Relaxed structures: amorphous SiO2/HfO2 with an oxide layer of 50% Al and 50% Sr

Each slab has the added oxide between SiO2 below and HfO2 above. Learned potentials melted, quenched and relaxed it. DFT then relaxed only its middle, for up to 12 steps.

A slab (Al4Hf24O106Si24Sr4), relaxed in r2SCAN:
162
Lattice="10.5 0 0 0 10.5 0 0 0 29" pbc="T T F"
O 6.974 1.133 5.3
O 1.548 0.157 5.524
O 4.211 0.313 5.481
O 9.504 0.503 5.49
O 8.792 3.213 5.49
Si 8.408 1.641 5.889
O 10.424 8.464 6.018
O 9.564 5.928 6.138
Si 5.689 0.572 6.151
Si 2.854 0.858 6.196
Si 0.152 10.073 6.184
O 3.076 2.492 6.271
Si 8.686 4.574 6.435
O 7.142 5.053 6.417
O 6.045 9.573 6.645
Si 9.586 7.378 6.915
O 4.683 4.481 7.034
O 8.088 7.968 7.014
O 5.433 1.809 7.187
Si 4.251 2.934 7.333
O 8.391 1.663 7.523
Si 5.97 5.375 7.48
O 5.741 6.997 7.559
Si 6.633 8.383 7.558
O 2.651 0.529 7.806
O 0.215 10.229 7.819
O 0.504 2.255 7.861
O 9.149 4.119 7.929
Si 9.465 2.589 8.325
Si 1.196 0.878 8.44
O 10.138 7.206 8.448
O 3.826 2.789 8.873
O 6.43 4.784 8.916
O 6.766 9.087 9
O 9.648 2.56 9.943
Si 10.428 7.626 9.911
O 1.303 1.272 9.984
O 1.467 7.186 10.27
Si 3.698 2.765 10.465
O 10.328 9.194 10.462
Si 6.212 9.409 10.464
O 4.916 10.337 10.513
O 2.202 3.503 10.696
Al 6.305 4.552 10.668
Si 0.638 2.668 10.76
O 2.572 9.553 10.879
O 5.126 3.245 11.061
O 9.464 7.151 11.184
O 7.407 10.173 11.193
O 5.141 5.667 11.38
O 5.872 8.134 11.4
Si 2.092 8.153 11.418
O 3.434 1.55 11.541
O 0.067 4.324 11.523
Si 3.696 10.466 11.6
O 7.8 4.593 11.715
O 3.299 7.29 12.035
Si 9.976 8.547 11.952
Si 4.934 7.042 12.081
O 0.557 1.939 12.233
Si 9.241 4.633 12.425
Sr 2.296 5.012 12.525
O 0.966 8.289 12.621
O 8.434 1.398 12.655
Si 7.823 10.419 12.71
O 9.066 9.365 12.96
O 3.857 10.114 13.148
Si 9.838 1.87 13.269
O 9.644 5.897 13.454
O 9.428 3.43 13.643
O 5.028 6.988 13.688
Sr 4.839 1.834 13.871
O 6.775 10.304 13.89
O 10.348 0.996 14.507
O 3.393 3.832 14.467
O 7.488 6.887 14.529
Si 9.094 6.713 14.794
Si 5.973 7.047 15.005
O 9.861 8.107 15.052
Al 10.096 9.882 15.335
Sr 3.214 8.84 15.377
Sr 0.376 3.839 15.571
O 5.745 8.482 15.679
Al 6.714 10.009 15.69
Al 3.609 4.922 15.782
O 2.061 5.777 15.941
O 5.194 5.888 15.905
O 5.401 0.691 15.981
O 9.178 5.656 16.01
O 8.532 10.371 16.037
O 1.058 9.997 16.365
O 3.704 4.532 17.548
O 10.46 1.693 17.736
O 3.385 1.873 17.75
O 3.519 9.848 17.671
O 6.848 9.892 17.715
O 7.01 1.929 17.848
O 0.115 4.502 17.787
O 7.043 4.65 17.806
O 3.546 7.129 17.837
O 7.087 7.125 17.824
Hf 1.801 0.564 17.939
O 0.089 7.076 17.869
Hf 5.167 0.626 18.009
Hf 8.577 0.698 17.957
Hf 8.798 5.776 18.042
Hf 1.787 5.871 18.027
Hf 5.38 5.847 18.117
O 8.945 9.59 19.116
Hf 0.055 3.142 19.319
Hf 3.538 3.226 19.288
Hf 7.029 3.285 19.339
Hf 3.521 8.503 19.294
Hf 6.999 8.503 19.263
O 1.596 9.608 19.298
Hf 0.016 8.322 19.394
O 8.834 4.342 19.533
O 1.876 4.38 19.472
O 5.228 9.629 19.536
O 5.242 4.41 19.569
O 1.739 1.824 19.743
O 5.225 1.874 19.73
O 5.312 7.129 19.747
O 8.78 1.827 19.764
O 1.809 7.103 19.789
O 8.774 7.094 19.778
O 0.028 2.994 21.44
O 3.52 2.995 21.437
O 7.031 2.992 21.44
O 0.026 8.243 21.433
O 3.523 8.242 21.432
O 7.032 8.242 21.434
O 0.024 0.466 21.635
O 3.522 0.466 21.632
O 7.028 0.465 21.629
O 0.023 5.713 21.633
O 3.526 5.714 21.633
O 7.024 5.713 21.629
Hf 1.773 1.581 21.924
Hf 5.275 1.579 21.916
Hf 8.776 1.583 21.922
Hf 1.773 6.829 21.915
Hf 5.276 6.829 21.917
Hf 8.775 6.831 21.915
Hf 0.024 4.244 23.026
Hf 3.523 4.243 23.024
Hf 7.024 4.245 23.023
Hf 0.024 9.491 23.02
Hf 3.523 9.49 23.019
Hf 7.027 9.494 23.019
O 1.773 0.136 23.45
O 5.275 0.138 23.442
O 8.774 0.14 23.449
O 1.776 2.947 23.4
O 5.271 2.948 23.388
O 8.779 2.948 23.398
O 1.773 5.39 23.447
O 5.276 5.391 23.45
O 8.771 5.392 23.447
O 1.777 8.194 23.389
O 5.276 8.197 23.388
O 8.778 8.197 23.39

A slab (Al4Hf24O106Si24Sr4), relaxed in r2SCAN:
162
Lattice="10.5 0 0 0 10.5 0 0 0 29" pbc="T T F"
O 3.003 5.303 5.329
O 2.218 7.992 5.362
O 0.328 6.162 5.562
O 0.389 10.054 5.599
O 3.007 0.001 5.891
O 3.948 2.685 5.882
Si 1.937 6.441 5.867
O 8.006 0.011 6.02
O 5.602 4.932 6.109
O 9.13 8.247 6.088
Si 1.809 9.397 6.124
Si 4.059 4.326 6.175
O 8.254 5.712 6.326
Si 9.542 6.713 6.44
Si 9.46 9.825 6.383
Si 3.913 1.186 6.601
O 5.473 0.71 6.757
Si 6.841 5.403 7.106
Si 6.946 0.243 7.263
O 2.064 6.485 7.492
O 3.537 4.511 7.655
O 1.465 8.93 7.687
O 6.519 6.773 7.929
O 9.767 10.467 7.873
O 3.166 1.264 8.046
O 10.076 6.903 7.966
O 6.835 9.361 8.133
O 7.665 1.368 8.214
O 7.048 4.171 8.161
Si 1.074 7.456 8.327
Si 9.141 1.09 8.889
Si 6.793 7.977 8.988
O 10.055 2.446 9.124
Si 3.894 4.49 9.268
Si 3.251 1.487 9.624
Si 6.845 3.931 9.739
O 5.41 4.746 9.841
O 5.403 7.942 9.84
O 3.383 3.102 9.926
O 2.959 5.612 9.903
O 1.154 7.349 9.939
O 4.69 0.834 9.983
O 8.002 7.812 10.05
O 0.488 4.761 10.236
Si 9.866 3.582 10.345
O 8.368 4.235 10.312
O 9.064 0.45 10.373
O 2.058 1.003 10.524
O 6.558 2.563 10.531
Si 1.574 5.892 10.637
Si 5.635 1.37 11.166
O 6.656 0.131 11.448
Si 4.987 7.915 11.414
Sr 1.506 9.399 11.377
Si 8.235 0.15 11.738
Si 7.944 7.799 11.713
O 3.875 9.002 11.746
O 10.223 2.921 11.819
O 4.46 6.473 11.954
O 1.836 6.166 12.198
O 6.423 8.048 12.208
O 8.764 9.174 12.183
O 8.579 6.463 12.275
O 4.849 1.814 12.487
Sr 2.376 2.577 12.557
O 8.428 1.32 12.838
Si 3.322 6.046 13.028
Si 9.441 2.533 13.244
O 1.648 0.086 13.314
O 3.553 4.531 13.429
O 8.662 3.855 13.747
Sr 4.219 10.171 13.821
Al 8.628 5.686 13.853
Sr 5.784 3.53 14.227
O 3.293 7.203 14.198
O 10.49 1.867 14.282
Si 1.144 0.696 14.716
O 9.935 6.508 14.652
O 7.152 6.016 14.759
O 2.392 1.684 15.077
O 5.941 9.158 15.3
O 4.993 1.289 15.602
Si 3.336 7.485 15.835
O 0.835 9.995 15.786
Hf 6.706 7.499 16.032
Hf 10.363 7.689 16.084
O 4.475 3.779 16.161
O 3.504 9.097 16.185
Al 3.55 2.22 16.296
O 4.67 6.698 16.384
O 1.828 7.238 16.367
O 8.494 8.575 16.398
Hf 5.301 10.266 16.883
O 9.787 6.351 17.51
O 3.52 0.674 17.6
O 6.994 0.686 17.633
O 2.514 2.89 17.599
O 6.929 3.558 17.619
O 10.052 0.943 17.729
Hf 5.06 4.799 17.696
O 6.922 6.085 17.663
Hf 1.988 9.725 17.786
O 6.129 8.612 17.935
O 10.475 3.877 18.012
Hf 8.694 10.051 18.043
Hf 8.573 4.616 18.115
O 0.144 8.804 18.097
O 3.135 5.352 18.224
Al 1.706 4.295 18.437
O 2.841 8.351 18.814
O 4.919 3.256 19.101
Hf 6.715 2.05 19.189
Hf 3.277 1.934 19.301
Hf 10.342 2.144 19.281
Hf 10.167 7.239 19.285
Hf 6.772 7.319 19.287
Al 3.149 6.736 19.425
O 8.478 8.46 19.386
O 1.613 0.527 19.529
O 8.526 3.171 19.521
O 4.982 6.273 19.64
O 5.073 0.779 19.744
O 8.497 5.915 19.718
O 1.374 6.054 19.695
O 8.478 0.657 19.765
O 1.607 3.181 19.843
O 3.247 1.828 21.386
O 6.744 1.829 21.382
O 10.245 1.831 21.383
O 3.247 7.076 21.369
O 6.751 7.08 21.369
O 10.254 7.077 21.367
O 3.251 4.547 21.569
O 6.749 4.55 21.561
O 10.249 4.549 21.567
O 3.249 9.801 21.573
O 6.747 9.803 21.577
O 10.25 9.803 21.571
Hf 1.5 5.664 21.849
Hf 4.999 5.666 21.848
Hf 8.499 5.667 21.847
Hf 1.499 0.417 21.865
Hf 4.998 0.418 21.869
Hf 8.499 0.418 21.866
Hf 3.249 3.082 22.968
Hf 6.748 3.085 22.963
Hf 10.247 3.083 22.965
Hf 3.248 8.325 22.957
Hf 6.75 8.327 22.959
Hf 10.251 8.326 22.955
O 1.494 1.783 23.34
O 5 1.787 23.343
O 8.497 1.789 23.338
O 1.499 7.028 23.325
O 5.002 7.033 23.32
O 8.502 7.034 23.32
O 1.499 4.226 23.383
O 5 4.231 23.383
O 8.496 4.232 23.381
O 1.499 9.47 23.387
O 4.995 9.474 23.392
O 8.502 9.475 23.387

A slab (Al4Hf24O106Si24Sr4), relaxed in r2SCAN:
162
Lattice="10.5 0 0 0 10.5 0 0 0 29" pbc="T T F"
O 7.656 1.917 5.529
O 2.867 2.865 5.493
O 5.545 3.432 5.46
O 0.218 3.483 5.455
O 0.972 0.906 5.592
O 0.403 8.743 5.649
O 8.999 10.304 5.648
O 10.279 6.094 5.766
O 8.203 4.44 5.864
Si 1.363 2.436 5.982
Si 7.058 3.302 6.077
Si 9.795 4.607 6.216
O 2.228 7.192 6.178
Si 0.024 10.211 6.17
Si 4.264 2.882 6.34
Si 7.805 0.562 6.394
Si 0.621 7.326 6.389
O 6.435 10.212 6.389
O 4.045 9.175 6.639
O 4.459 1.349 6.868
Si 3.308 7.849 7.187
Si 5.028 10.358 7.172
O 4.31 6.599 7.477
O 1.403 2.57 7.604
O 6.815 3.069 7.648
O 4.238 3.925 7.597
O 10.083 4.404 7.827
O 0.079 10.281 7.807
O 8.265 0.832 7.939
O 2.075 5.135 8.009
O 0.199 7.421 7.973
Si 3.682 5.298 8.23
Si 1.043 3.939 8.403
O 2.537 8.238 8.576
O 5.268 10.115 8.751
Si 9.358 0.05 8.86
Si 6.988 3.223 9.281
Si 1.122 7.82 9.252
O 8.62 9.221 9.332
O 8.556 3.1 9.594
O 6.676 4.735 9.771
O 3.989 5.547 9.781
O 0.719 3.373 9.898
O 9.953 1.028 10.037
O 6.202 2.122 10.221
O 1.244 6.545 10.24
O 0.668 9.039 10.247
Si 5.128 9.572 10.263
Si 9.796 2.627 10.439
O 7.625 7.107 10.39
O 4.46 8.109 10.499
Si 7.949 8.648 10.686
O 4.242 0.324 10.821
Si 7.156 5.683 11.02
Si 4.337 6.559 10.994
O 6.59 9.489 10.964
Sr 2.03 1.495 11.15
Si 5.042 1.74 11.348
O 3.972 2.899 11.464
O 5.691 6.034 11.742
Si 0.16 9.026 11.841
Si 1.492 6.41 11.862
O 9.04 8.863 11.858
O 9.845 2.852 12.004
O 8.288 5.091 11.957
O 3.129 6.389 12.071
O 0.805 5.116 12.424
O 0.874 7.755 12.53
O 0.641 10.386 12.512
O 5.401 1.128 12.826
Al 9.73 4.463 12.796
O 2.699 1.251 13.492
Sr 4.499 4.53 13.754
Al 1.155 0.55 14.073
Si 4.242 1.244 14.062
O 9.605 4.752 14.547
O 6.745 4.986 14.635
O 0.069 1.723 14.703
O 4.792 2.484 14.854
O 4.69 6.809 14.976
O 8.7 7.448 15.032
O 4.264 10.493 15.146
O 1.426 9.861 15.301
Al 8.105 4.223 15.372
O 1.545 6.74 15.646
O 8.805 0.012 15.719
O 8.231 2.529 15.703
Hf 6.519 6.671 15.772
Si 9.494 1.489 15.864
O 3.214 4.396 15.944
Hf 10.172 6.33 15.922
Sr 6.425 0.814 16.129
Al 8.619 8.835 16.117
Hf 3.348 6.332 16.422
Hf 2.812 10.179 16.523
O 6.944 8.557 16.61
O 8.222 5.37 16.752
O 5.398 5.881 17.228
O 2.339 1.507 17.263
O 9.835 8.201 17.266
O 3.574 8.422 17.275
O 10.101 1.677 17.36
O 5.028 2.18 17.58
Hf 3.362 3.263 17.607
O 0.075 5.41 17.709
O 3.072 5.318 18.31
O 7.132 0.657 18.477
O 1.725 9.943 18.558
Hf 0.784 1.432 18.848
Hf 8.64 5.186 18.794
O 1.801 3.217 19.037
O 7.067 3.854 18.981
Hf 0.148 8.584 19.086
Sr 6.873 8.88 19.146
Hf 6.128 2.083 19.219
Hf 5.482 5.393 19.166
O 7.171 6.459 19.203
Hf 1.232 5.194 19.303
O 1.747 7.342 19.337
Hf 3.332 8.683 19.258
O 4.529 3.57 19.665
O 9.866 3.829 19.707
O 9.715 6.872 19.725
O 4.561 7.163 19.727
O 4.433 10.308 19.665
O 9.945 10.428 19.661
O 0.581 1.769 21.327
O 5.83 1.768 21.325
O 0.583 5.269 21.328
O 5.832 5.27 21.328
O 0.582 8.768 21.327
O 5.832 8.768 21.328
O 3.303 1.767 21.522
O 8.554 1.766 21.521
O 3.303 5.265 21.523
O 8.554 5.265 21.523
O 3.304 8.764 21.523
O 8.553 8.766 21.523
Hf 4.417 0.016 21.81
Hf 9.667 0.016 21.81
Hf 4.417 3.515 21.81
Hf 9.669 3.515 21.811
Hf 4.418 7.015 21.812
Hf 9.668 7.017 21.811
Hf 1.831 1.764 22.911
Hf 7.081 1.764 22.911
Hf 1.831 5.264 22.913
Hf 7.082 5.264 22.912
Hf 1.832 8.763 22.912
Hf 7.081 8.764 22.911
O 0.536 0.018 23.284
O 2.977 0.014 23.333
O 5.785 0.019 23.284
O 8.227 0.014 23.334
O 0.535 3.518 23.285
O 2.977 3.514 23.336
O 5.786 3.518 23.283
O 8.227 3.514 23.335
O 0.535 7.019 23.287
O 2.976 7.012 23.335
O 5.785 7.018 23.286
O 8.226 7.013 23.335

A slab (Al4Hf24O106Si24Sr4), relaxed in r2SCAN:
162
Lattice="10.5 0 0 0 10.5 0 0 0 29" pbc="T T F"
O 1.528 5.65 5.37
O 10.086 7.745 5.47
O 4.692 8.739 5.511
O 2.846 0.21 5.619
O 0.362 1.265 5.646
O 2.357 2.89 5.572
O 7.409 8.107 5.558
O 3.949 4.829 5.995
O 2.122 8.178 5.99
O 8.904 10.155 6.039
Si 1.901 1.433 6.133
Si 2.369 4.428 6.125
Si 0.961 7.053 6.052
Si 8.849 8.543 6.191
Si 3.306 9.261 6.218
O 8.444 2.309 6.271
O 6.804 4.389 6.284
Si 5.981 8.136 6.322
Si 9.491 1.085 6.491
Si 5.364 5.053 6.765
O 5.612 6.641 6.805
Si 8.04 3.655 7.094
O 9.398 4.539 7.346
O 1.598 4.3 7.581
O 0.579 6.617 7.569
O 6.166 9.104 7.629
O 1.927 1.31 7.766
O 8.875 8.168 7.765
O 3.611 9.394 7.817
O 9.86 1.13 8.078
Si 0.256 5.11 8.084
O 5.057 4.369 8.196
O 7.438 3.297 8.572
Si 4.966 9.235 8.708
Si 0.757 1.27 8.883
Si 6.071 3.744 9.288
Si 8.851 8.165 9.41
O 5.329 0.039 9.574
O 0.465 2.588 9.74
O 0.143 5.081 9.682
O 4.651 8.079 9.768
O 1.199 0.136 9.939
O 7.532 7.326 9.96
O 8.603 9.649 9.994
O 5.384 2.565 10.112
O 10.258 7.667 10.07
O 6.488 4.951 10.231
Si 5.681 1.099 10.743
Si 0.037 3.807 10.691
O 2.437 7.153 10.808
Si 6.731 6.334 10.96
Si 3.961 7.623 11.147
O 7.255 1.008 11.156
O 9.016 3.811 11.266
Si 0.874 7.564 11.272
Si 8.449 10.458 11.381
Si 0.881 0.104 11.537
O 5.202 6.599 11.612
O 9.868 0.682 11.739
O 1.071 3.778 11.899
O 0.986 9.054 11.937
O 4.796 0.86 12.034
O 7.674 5.985 12.234
O 1.916 0.985 12.438
O 0.449 6.559 12.432
O 3.867 8.585 12.444
Si 8.115 4.421 12.461
O 8.13 9.459 12.65
O 6.723 3.59 12.729
Al 3.546 0.733 13.171
Hf 1.662 3.058 13.614
Sr 4.825 5.207 13.839
O 8.869 4.255 13.889
Al 1.104 6.428 14.034
O 3.435 2.251 14.134
Si 3.645 8.464 14.099
O 8.203 1.088 14.188
Si 8.23 9.943 14.202
O 2.118 4.909 14.253
O 2.3 7.65 14.425
O 3.593 10.052 14.481
Hf 7.064 2.774 14.562
O 4.843 7.554 14.748
O 0.577 2.151 14.895
O 9.665 9.836 14.995
O 7.053 9.408 15.183
O 5.762 1.42 15.285
O 10.438 6.434 15.334
O 6.39 4.39 15.428
O 7.772 6.777 15.748
Hf 8.927 5.13 15.783
Hf 9.631 1.275 15.86
O 8.464 2.908 16.105
Hf 3.843 1.657 16.251
Al 6.39 0.154 16.438
Hf 6.079 7.58 16.454
O 3.751 3.459 16.737
Sr 2.301 5.285 16.767
Sr 9.443 8.297 16.815
O 0.099 4.377 16.87
O 5.281 9.395 17.036
O 7.987 0.258 17.249
O 4.879 6.212 17.394
O 2.724 0.707 17.628
O 5.353 1.303 17.682
O 10.344 1.421 17.688
Sr 6.136 3.756 17.809
O 8.316 5.062 17.834
O 7.328 7.728 18.194
Hf 9.869 3.478 18.426
Hf 4.478 10.272 18.841
O 8.113 2.597 19.022
O 10.115 7.335 18.96
Hf 1.211 0.998 19.23
O 4.298 8.321 19.178
Hf 8.079 0.693 19.259
O 1.105 2.914 19.282
Hf 8.167 6.382 19.307
O 2.479 5.878 19.367
Hf 4.461 6.49 19.352
Al 0.778 6.313 19.749
O 9.889 0.01 19.836
O 6.268 5.46 19.807
O 6.303 10.397 19.835
O 9.965 5.033 19.897
O 2.776 10.412 19.957
O 1.044 1.161 21.524
O 4.544 1.16 21.526
O 8.047 1.163 21.525
O 1.046 6.409 21.524
O 4.545 6.41 21.521
O 8.045 6.412 21.523
O 1.049 3.884 21.72
O 4.547 3.883 21.721
O 8.047 3.885 21.719
O 1.051 9.135 21.722
O 4.548 9.133 21.721
O 8.047 9.135 21.72
Hf 2.798 4.998 22.008
Hf 6.297 4.999 22.007
Hf 9.798 4.998 22.006
Hf 2.8 10.248 22.011
Hf 6.297 10.249 22.01
Hf 9.799 10.248 22.008
Hf 1.048 2.412 23.109
Hf 4.548 2.413 23.11
Hf 8.048 2.413 23.109
Hf 1.049 7.662 23.108
Hf 4.547 7.661 23.108
Hf 8.046 7.663 23.108
O 2.795 1.12 23.48
O 6.297 1.12 23.48
O 9.798 1.116 23.481
O 2.798 3.561 23.538
O 6.298 3.561 23.535
O 9.798 3.558 23.531
O 2.799 6.37 23.478
O 6.296 6.369 23.478
O 9.796 6.367 23.478
O 2.798 8.81 23.54
O 6.297 8.81 23.536
O 9.798 8.807 23.531

A slab (Al4Hf24O106Si24Sr4), relaxed in r2SCAN:
162
Lattice="10.5 0 0 0 10.5 0 0 0 29" pbc="T T F"
O 2.196 9.582 5.315
O 3.457 1.497 5.455
O 4.907 9.695 5.474
O 2.229 6.995 5.6
O 3.56 4.339 5.698
O 10.252 8.343 5.831
Si 3.481 10.419 5.886
Si 1.383 8.343 6.034
O 7.583 8.795 6.085
Si 3.714 2.834 6.384
Si 2.72 5.62 6.364
O 10.402 2.577 6.595
Si 6.082 9.27 6.55
O 9.355 0.16 6.671
O 1.267 4.969 6.685
Si 9.071 9.065 6.742
O 5.261 2.635 6.905
O 6.335 0.138 7.366
Si 0.986 3.529 7.359
O 5.471 8.047 7.414
Si 9.438 1.567 7.451
O 2.467 2.821 7.481
O 3.37 10.364 7.526
O 7.912 2.169 7.604
O 3.667 6.087 7.611
O 1.453 8.596 7.64
Si 6.341 1.71 7.721
O 9.073 8.654 8.33
Si 4.519 7.212 8.423
Si 2.511 9.425 8.544
O 0.241 3.894 8.732
O 10.253 1.353 8.845
O 9.43 6.233 9.071
O 3.45 8.221 9.134
O 5.964 2.025 9.255
O 5.346 6.568 9.614
Si 9.116 7.706 9.613
Si 10.375 5.067 9.818
O 6.932 4.618 9.868
O 1.76 9.926 9.903
Si 9.318 1.212 10.254
Si 6.692 3.081 10.284
O 1.319 5.65 10.417
O 7.691 7.398 10.364
O 8.528 10.345 10.369
Si 6.646 6.129 10.46
O 8.1 2.325 10.608
O 10.294 8.188 10.64
O 9.547 4.519 11.03
Si 1.188 8.896 11.053
O 5.614 2.916 11.486
O 2.302 7.825 11.506
O 10.279 1.394 11.589
Sr 6.775 0.319 11.791
Si 2.018 6.214 11.78
O 6.333 5.996 12.03
O 3.454 5.519 12.089
O 0.935 9.688 12.472
Si 10.442 0.427 12.87
Al 4.655 2.813 12.9
Al 4.905 5.851 12.949
O 1.118 6.221 13.127
Sr 9.55 4.99 13.18
O 3.09 2.24 13.286
O 6.316 9.104 13.429
O 9.063 10.238 13.435
O 5.943 1.965 13.865
O 0.739 1.226 14.04
O 5.051 4.29 13.952
O 4.671 7.099 14.2
Si 2.09 2.007 14.527
O 8.349 6.845 14.455
Hf 8.131 8.745 14.521
O 7.637 4.066 14.637
Si 5.288 8.569 14.581
Si 6.238 3.292 14.736
Sr 1.507 8.077 14.701
O 1.619 3.509 15.11
O 4.036 9.466 15.064
O 10.098 5.199 15.741
O 2.753 1.286 15.806
O 6.489 8.546 15.762
O 9.534 8.836 16.025
Si 0.399 3.884 16.147
Sr 3.836 5.467 16.071
Hf 8.014 5.496 16.066
O 9.874 2.659 16.313
O 5.8 3.15 16.257
Al 3.756 10.459 16.539
O 6.208 6.121 16.614
O 2.119 7.066 16.716
O 8.54 6.886 17.575
Si 9.302 8.35 17.561
O 5.124 9.628 17.58
O 1.125 4.064 17.653
O 2.588 9.691 17.714
O 4.248 1.403 17.804
O 8.059 4.156 17.784
Hf 6.202 7.851 17.812
O 7.617 1.517 18.012
O 0.844 1.446 18.104
O 4.159 4.068 18.135
O 7.973 9.152 18.132
Hf 9.443 2.306 18.222
Hf 5.901 2.651 18.204
O 4.326 7.158 18.232
Al 2.605 7.797 18.229
Hf 2.574 2.463 18.349
O 0.076 8.637 18.514
Hf 1.031 10.302 19.291
O 2.457 6.26 19.442
O 6.375 6.382 19.409
Hf 4.281 10.252 19.36
Hf 7.51 0.047 19.491
O 9.511 0.563 19.543
Hf 0.87 5.11 19.493
Hf 8.036 5.254 19.465
Hf 4.481 5.49 19.503
O 5.823 1.134 19.731
O 2.67 1.011 19.785
O 9.632 3.566 19.831
O 6.145 3.855 19.842
O 9.748 6.193 19.767
O 2.359 3.631 19.95
O 2.612 8.831 19.894
O 6.044 9.004 19.874
O 0.834 4.784 21.531
O 4.333 4.783 21.532
O 7.835 4.785 21.532
O 0.833 10.033 21.513
O 4.33 10.031 21.513
O 7.832 10.032 21.515
O 0.835 2.261 21.722
O 4.338 2.259 21.721
O 7.837 2.261 21.723
O 0.834 7.506 21.714
O 4.335 7.507 21.716
O 7.834 7.506 21.715
Hf 2.587 3.375 22.018
Hf 6.086 3.375 22.018
Hf 9.585 3.377 22.017
Hf 2.585 8.624 21.998
Hf 6.085 8.623 21.997
Hf 9.585 8.622 21.998
Hf 0.836 0.786 23.101
Hf 4.336 0.785 23.101
Hf 7.836 0.786 23.102
Hf 0.834 6.042 23.111
Hf 4.334 6.043 23.112
Hf 7.834 6.043 23.112
O 2.586 1.936 23.537
O 6.088 1.935 23.54
O 9.586 1.935 23.54
O 2.583 4.751 23.486
O 6.084 4.751 23.486
O 9.583 4.751 23.487
O 2.583 7.192 23.531
O 6.084 7.193 23.533
O 9.584 7.192 23.533
O 2.586 9.998 23.466
O 6.083 9.997 23.465
O 9.588 9.996 23.466

A slab (Al4Hf24O106Si24Sr4), relaxed in r2SCAN:
162
Lattice="10.5 0 0 0 10.5 0 0 0 29" pbc="T T F"
O 2.8 1.732 5.283
O 3.78 4.45 5.376
O 2.109 9.531 5.516
O 5.702 6.305 5.631
O 2.849 6.98 5.708
Si 4.111 5.93 6.027
Si 3.501 2.99 6.065
O 8.087 7.658 6.101
Si 2.239 0.499 6.214
O 0.204 7.961 6.413
Si 1.842 8.138 6.357
O 8.111 5.045 6.504
Si 7.133 6.383 6.503
O 0.777 1.049 6.64
O 4.866 2.257 6.555
O 9.102 10.183 6.619
O 8.94 2.442 6.928
Si 9.228 8.556 6.871
Si 9.775 1.052 7.228
O 2.535 3.349 7.33
O 3.264 0.193 7.495
Si 8.142 3.76 7.529
O 4.159 5.885 7.651
O 6.579 3.515 7.807
O 2.259 8.384 7.926
Si 5.511 2.351 8.03
O 6.653 6.576 8.046
O 4.837 8.443 8.059
Si 3.508 9.333 8.389
Si 5.133 6.892 8.494
O 8.918 8.432 8.461
O 6.283 1.079 8.675
O 9.939 0.973 8.848
Si 2.794 3.078 8.899
O 8.663 4.085 9.04
O 4.367 2.756 9.098
O 1.97 1.717 9.304
O 2.234 4.307 9.741
Si 9.202 7.716 9.928
O 3.342 9.613 9.936
Si 0.529 1.43 9.963
O 8.259 6.448 10.065
O 4.914 6.846 10.08
Si 6.563 0.872 10.302
Si 7.958 4.888 10.365
O 0.166 7.14 10.43
O 8.132 0.752 10.734
O 5.814 9.998 10.749
O 6.357 4.911 10.801
O 0.301 0.196 11.005
O 0.445 2.719 10.992
O 5.998 2.106 11.145
O 8.874 8.802 11.109
Si 1.697 3.798 11.184
Si 4.259 9.875 11.243
Si 5.591 6.263 11.457
Si 9.246 10.339 11.493
O 8.732 4.344 11.674
O 3.743 0.706 11.924
O 1.16 5.061 11.936
Si 0.599 6.555 11.899
Al 4.463 2.284 11.991
O 2.869 3.087 11.992
O 4.142 8.671 12.27
O 6.567 7.087 12.368
O 1.799 7.485 12.439
O 4.211 6.084 12.479
O 9.844 6.325 12.944
Si 3.36 7.443 12.939
O 9.304 0.079 13.065
Si 9.078 4.793 13.227
Sr 0.882 1.492 13.414
O 5.07 2.663 13.558
Sr 8.128 8.088 13.721
Sr 7.415 1.778 13.844
O 9.773 3.399 13.809
O 7.848 5.163 14.176
O 3.299 7.745 14.525
O 2.874 0.648 14.676
O 7.072 10.132 14.739
Al 3.929 2.15 14.801
Sr 5.534 5.066 14.898
O 3.369 3.789 15.197
O 0.36 4.943 15.507
Al 9.919 3.42 15.74
Hf 3.206 9.42 15.716
Al 1.896 4.276 15.944
O 5.091 1.622 15.955
O 1.113 2.513 15.987
O 8.366 2.466 15.981
Si 6.603 9.578 16.135
O 5.011 9.269 16.238
O 7.374 8.153 16.369
O 2.41 8.34 17.242
O 2.271 5.337 17.392
O 6.752 0.079 17.501
O 2.882 0.318 17.529
O 6.781 5.569 17.452
O 9.95 8.288 17.604
O 9.976 3.127 17.679
O 9.953 0.603 17.781
Hf 4.67 1.564 17.808
O 9.862 5.802 17.786
Hf 8.211 6.99 17.83
Hf 8.231 1.884 17.92
Hf 1.17 1.822 18.007
Hf 1.039 7.048 17.985
O 3.207 2.853 18.119
O 6.192 2.771 18.239
Hf 6.536 4.548 19.144
Hf 2.882 9.478 19.146
Hf 9.921 4.412 19.25
Hf 2.804 4.507 19.191
O 7.977 8.447 19.222
O 4.664 8.515 19.194
Hf 9.873 9.648 19.163
Hf 6.321 9.57 19.332
O 8.248 3.296 19.416
O 1.146 3.237 19.479
O 1.169 8.415 19.486
O 1.229 0.454 19.629
O 4.736 0.538 19.627
O 4.653 5.26 19.598
O 8.155 0.488 19.674
O 1.203 5.807 19.681
O 8.142 5.824 19.691
O 2.923 4.58 21.333
O 6.423 4.579 21.335
O 9.922 4.581 21.336
O 2.923 9.829 21.333
O 6.422 9.83 21.334
O 9.921 9.831 21.332
O 2.923 1.856 21.529
O 6.423 1.857 21.531
O 9.922 1.857 21.53
O 2.923 7.107 21.531
O 6.424 7.106 21.53
O 9.924 7.109 21.527
Hf 1.172 0.744 21.815
Hf 4.673 0.744 21.818
Hf 8.171 0.745 21.817
Hf 1.172 5.995 21.818
Hf 4.673 5.995 21.818
Hf 8.173 5.994 21.818
Hf 2.923 3.33 22.916
Hf 6.423 3.332 22.919
Hf 9.923 3.33 22.919
Hf 2.923 8.58 22.918
Hf 6.424 8.579 22.917
Hf 9.923 8.579 22.916
O 1.172 2.184 23.341
O 4.673 2.184 23.342
O 8.173 2.186 23.343
O 1.176 4.625 23.29
O 4.669 4.625 23.291
O 8.169 4.626 23.293
O 1.172 7.434 23.343
O 4.673 7.434 23.343
O 8.175 7.434 23.343
O 1.171 9.875 23.289
O 4.672 9.874 23.291
O 8.171 9.875 23.291
